Relaxed structures: P4/mmm MnIr(112) on Pm-3m ScRh3(110)

1 cell of MnIr(112) on 1 of ScRh3(110), with [1-10] along [001]; the film is strained by +4.3% and +0.8% in the plane and −2.8% along its normal. The learned potential PET-MAD placed the film on the substrate, for up to three pairs of terminations. DFT then relaxed up to 6 Å on each side of the interface, with the rest of the substrate held and the rest of the film rigid, and the same atoms of each slab alone.

The interface (9 Ir, 9 Mn, 15 Rh and 5 Sc atoms), relaxed in r2SCAN+rVV10:
38
Lattice="3.8909 0 0 0 5.5025 0 0 0 38.4" pbc="T T F"
Sc 0.005 2.753 7.297
Rh 0.004 5.499 7.33
Rh 1.948 1.361 8.565
Rh 1.948 4.136 8.566
Rh 0.002 2.75 9.917
Sc 0 0.001 9.984
Rh 1.946 1.377 11.32
Rh 1.945 4.119 11.319
Rh 0 0 12.692
Sc 0 2.751 12.692
Rh 1.945 1.376 14.067
Rh 1.945 4.127 14.067
Rh 3.89 2.753 15.426
Sc 0 5.501 15.458
Rh 1.945 1.363 16.803
Rh 1.945 4.111 16.803
Sc 3.89 2.729 18.16
Rh 3.89 5.49 18.224
Rh 1.944 4.146 19.542
Rh 1.944 1.328 19.574
Ir 3.889 2.793 20.92
Mn 3.889 5.497 20.856
Mn 1.944 1.461 22.187
Ir 1.944 4.205 22.2
Ir 3.889 0.188 23.503
Mn 3.889 2.953 23.506
Ir 1.944 1.674 24.8
Mn 1.944 4.426 24.802
Mn 3.889 0.384 26.124
Ir 3.889 3.136 26.124
Mn 1.944 1.856 27.402
Ir 1.944 4.607 27.402
Ir 3.889 0.576 28.681
Mn 3.889 3.327 28.681
Ir 1.944 2.048 29.959
Mn 1.944 4.799 29.959
Mn 3.889 0.768 31.238
Ir 3.889 3.519 31.238

The strained slab of P4/mmm MnIr(112) alone (9 Ir and 9 Mn atoms), relaxed in r2SCAN+rVV10:
18
Lattice="3.8909 0 0 0 5.5025 0 0 0 24" pbc="T T F"
Mn 3.887 5.46 6.785
Ir 3.887 2.734 6.947
Ir 1.941 4.159 8.038
Mn 1.941 1.408 8.067
Ir 3.887 0.162 9.394
Mn 3.887 2.909 9.406
Ir 1.941 1.623 10.699
Mn 1.941 4.386 10.659
Mn 3.887 0.353 12
Ir 3.887 3.104 12
Mn 1.941 1.824 13.279
Ir 1.941 4.576 13.279
Ir 3.887 0.545 14.557
Mn 3.887 3.296 14.557
Ir 1.941 2.016 15.836
Mn 1.941 4.767 15.836
Mn 3.887 0.736 17.114
Ir 3.887 3.488 17.114

The interface (9 Ir, 9 Mn, 15 Rh and 5 Sc atoms), relaxed in r2SCAN+rVV10:
38
Lattice="3.8909 0 0 0 5.5025 0 0 0 38.4" pbc="T T F"
Rh 1.945 1.411 7.279
Rh 1.947 4.089 7.279
Sc 0.003 0.004 8.515
Rh 0.001 2.753 8.473
Rh 1.947 1.361 9.892
Rh 1.946 4.144 9.892
Rh 0.001 0.002 11.269
Sc 0.002 2.757 11.251
Rh 1.945 1.376 12.63
Rh 1.945 4.127 12.63
Sc 0 0 14.005
Rh 0 2.751 14.005
Rh 1.945 1.394 15.374
Rh 1.945 4.112 15.379
Rh 3.89 0.008 16.72
Sc 3.89 2.758 16.785
Rh 1.944 1.419 18.139
Rh 1.944 4.149 18.13
Sc 3.889 0.029 19.386
Rh 3.89 2.814 19.589
Mn 1.944 1.631 20.892
Ir 1.944 4.308 20.9
Ir 3.889 0.379 22.172
Mn 3.889 3.115 22.177
Ir 1.944 1.862 23.503
Mn 1.944 4.629 23.489
Mn 3.889 0.585 24.779
Ir 3.889 3.336 24.789
Mn 1.944 2.072 26.113
Ir 1.944 4.823 26.113
Ir 3.889 0.792 27.392
Mn 3.889 3.543 27.392
Ir 1.944 2.263 28.67
Mn 1.944 5.015 28.67
Mn 3.889 0.984 29.949
Ir 3.889 3.735 29.949
Mn 1.944 2.455 31.228
Ir 1.944 5.207 31.228
